Relaxed crystal structures

Ba2FeSbS5 (Pnma), relaxed in r2SCAN+rVV10:
{"group": "Pnma", "cell": {"a": 12.097, "b": 8.847, "c": 8.906}, "sites": [["Ba", "8d", 0.1768, 0.0075, 0.12], ["Fe", "4c", 0.4051, 0.25, 0.3282], ["Sb", "4c", 0.4781, 0.25, 0.9792], ["S", "4c", 0.0063, 0.25, 0.9665], ["S", "4c", 0.2256, 0.25, 0.3841], ["S", "4c", 0.2893, 0.25, 0.8815], ["S", "8d", 0.0543, 0.5489, 0.678]]}

Ba2AlSbTe5 (Pnma), relaxed in r2SCAN+rVV10:
{"group": "Pnma", "cell": {"a": 13.664, "b": 9.648, "c": 9.878}, "sites": [["Ba", "8d", 0.1743, 0.0079, 0.1225], ["Al", "4c", 0.3991, 0.25, 0.3331], ["Sb", "4c", 0.4672, 0.25, 0.9836], ["Te", "4c", 0.0071, 0.25, 0.9544], ["Te", "4c", 0.2148, 0.25, 0.3927], ["Te", "4c", 0.277, 0.25, 0.8789], ["Te", "8d", 0.0608, 0.5337, 0.6794]]}

La2CuSbS5 (Pnma), relaxed in r2SCAN+rVV10:
{"group": "Pnma", "cell": {"a": 11.642, "b": 8.461, "c": 8.034}, "sites": [["La", "8d", 0.1722, 0.0067, 0.076], ["Cu", "4c", 0.387, 0.25, 0.3058], ["Sb", "4c", 0.4824, 0.25, 0.9875], ["S", "4c", -0.0013, 0.25, 0.9657], ["S", "4c", 0.1925, 0.25, 0.3477], ["S", "4c", 0.2809, 0.25, 0.8468], ["S", "8d", 0.0833, 0.5159, 0.6813]]}

LiLa2SbS5 (Pnma), relaxed in r2SCAN:
{"group": "Pnma", "cell": {"a": 11.562, "b": 8.468, "c": 8.175}, "sites": [["La", "8d", 0.1715, 0.0087, 0.0845], ["Li", "4c", 0.3901, 0.25, 0.3103], ["Sb", "4c", 0.486, 0.25, 0.9813], ["S", "4c", -0.0016, 0.25, 0.963], ["S", "4c", 0.1948, 0.25, 0.3514], ["S", "4c", 0.2794, 0.25, 0.849], ["S", "8d", 0.0802, 0.5249, 0.6776]]}

La2CuSbSe5 (Pnma), relaxed in r2SCAN+rVV10:
{"group": "Pnma", "cell": {"a": 12.355, "b": 8.725, "c": 8.347}, "sites": [["La", "8d", 0.1741, 0.0043, 0.0598], ["Cu", "4c", 0.385, 0.25, 0.2976], ["Sb", "4c", 0.476, 0.25, 0.9996], ["Se", "4c", -0.0022, 0.25, 0.9705], ["Se", "4c", 0.1896, 0.25, 0.3387], ["Se", "4c", 0.2835, 0.25, 0.8386], ["Se", "8d", 0.091, 0.5047, 0.6809]]}

Ac2CuSbSe5 (Pnma), relaxed in r2SCAN+rVV10:
{"group": "Pnma", "cell": {"a": 12.299, "b": 9.011, "c": 8.491}, "sites": [["Ac", "8d", 0.1707, 0.0032, 0.0833], ["Cu", "4c", 0.3933, 0.25, 0.3002], ["Sb", "4c", 0.478, 0.25, 1.005], ["Se", "4c", 0.0022, 0.25, 0.9649], ["Se", "4c", 0.1982, 0.25, 0.3577], ["Se", "4c", 0.2816, 0.25, 0.8555], ["Se", "8d", 0.0757, 0.5108, 0.6904]]}

Ac2CuSbTe2Se3 (Pnma), relaxed in r2SCAN:
{"group": "Pnma", "cell": {"a": 12.676, "b": 9.173, "c": 8.937}, "sites": [["Ac", "8d", 0.1666, 0.0059, 0.0871], ["Cu", "4c", 0.3797, 0.25, 0.3039], ["Sb", "4c", 0.471, 0.25, 1.0192], ["Se", "4c", -0.0054, 0.25, 0.9805], ["Se", "4c", 0.1919, 0.25, 0.3437], ["Se", "4c", 0.2852, 0.25, 0.8682], ["Te", "8d", 0.0766, 0.4929, 0.7005]]}

Ac2AgSbSe5 (Pnma), relaxed in r2SCAN+rVV10:
{"group": "Pnma", "cell": {"a": 12.439, "b": 8.901, "c": 8.919}, "sites": [["Ac", "8d", 0.1717, 0.0062, 0.0928], ["Ag", "4c", 0.3888, 0.25, 0.3238], ["Sb", "4c", 0.4769, 0.25, 0.9949], ["Se", "4c", 0.0082, 0.25, 0.9474], ["Se", "4c", 0.182, 0.25, 0.3493], ["Se", "4c", 0.2809, 0.25, 0.8552], ["Se", "8d", 0.0789, 0.5071, 0.6716]]}

Ac2CuSbTe5 (Pnma), relaxed in r2SCAN:
{"group": "Pnma", "cell": {"a": 13.503, "b": 9.507, "c": 9.162}, "sites": [["Ac", "8d", 0.1752, -0.0002, 0.0591], ["Cu", "4c", 0.3859, 0.25, 0.2943], ["Sb", "4c", 0.473, 0.25, 0.0171], ["Te", "4c", 0.0002, 0.25, 0.9772], ["Te", "4c", 0.1922, 0.25, 0.3413], ["Te", "4c", 0.288, 0.25, 0.8431], ["Te", "8d", 0.0858, 0.5026, 0.6844]]}

Nd2CuSbSe5 (Pnma), relaxed in r2SCAN+rVV10:
{"group": "Pnma", "cell": {"a": 12.517, "b": 8.51, "c": 8.272}, "sites": [["Nd", "8d", 0.1756, 0.0061, 0.0421], ["Cu", "4c", 0.3835, 0.25, 0.2967], ["Sb", "4c", 0.477, 0.25, 0.9966], ["Se", "4c", -0.0035, 0.25, 0.9721], ["Se", "4c", 0.1866, 0.25, 0.3234], ["Se", "4c", 0.2885, 0.25, 0.8269], ["Se", "8d", 0.102, 0.5, 0.6724]]}

La2CuSbSe4S (Pnma), relaxed in r2SCAN+rVV10:
{"group": "Pnma", "cell": {"a": 12.052, "b": 8.648, "c": 8.374}, "sites": [["La", "8d", 0.1665, 0.0039, 0.0706], ["Cu", "4c", 0.3938, 0.25, 0.3046], ["Sb", "4c", 0.4791, 0.25, 1.0019], ["S", "4c", -0.002, 0.25, 0.974], ["Se", "4c", 0.1939, 0.25, 0.3436], ["Se", "4c", 0.2819, 0.25, 0.8456], ["Se", "8d", 0.0856, 0.5018, 0.6887]]}

Pb2GaSbSe5 (Pnma), relaxed in r2SCAN:
{"group": "Pnma", "cell": {"a": 12.636, "b": 8.736, "c": 9.551}, "sites": [["Pb", "8d", 0.1429, 0.002, 0.1693], ["Ga", "4c", 0.3912, 0.25, 0.3373], ["Sb", "4c", 0.4762, 0.25, 0.992], ["Se", "4c", 0.0076, 0.25, 0.9724], ["Se", "4c", 0.2071, 0.25, 0.3741], ["Se", "4c", 0.2948, 0.25, 0.8686], ["Se", "8d", 0.0665, 0.5326, 0.6825]]}

Bi2CuSbSe5 (Pnma), relaxed in r2SCAN+rVV10:
{"group": "Pnma", "cell": {"a": 12.417, "b": 8.368, "c": 9.544}, "sites": [["Bi", "8d", 0.1155, -0.0052, 0.1743], ["Cu", "4c", 0.3845, 0.25, 0.3434], ["Sb", "4c", 0.4945, 0.25, 0.9984], ["Se", "4c", 0.0142, 0.25, 0.9784], ["Se", "4c", 0.1952, 0.25, 0.3495], ["Se", "4c", 0.3018, 0.25, 0.8536], ["Se", "8d", 0.0764, 0.518, 0.6835]]}

La2CuSbSe5 (Ima2), relaxed in r2SCAN+rVV10:
{"group": "Ima2", "cell": {"a": 13.885, "b": 7.847, "c": 7.97}, "sites": [["La", "4a", 0, 0, 0], ["La", "4b", 0.25, 0.1308, 0.3953], ["Cu", "4a", 0, 0, 0.5443], ["Sb", "4b", 0.25, 0.6779, 0.2158], ["Se", "4b", 0.25, 0.5101, 0.5032], ["Se", "8c", 0.0992, 0.6587, 0.8345], ["Se", "8c", 0.1061, 0.1824, 0.6797]]}
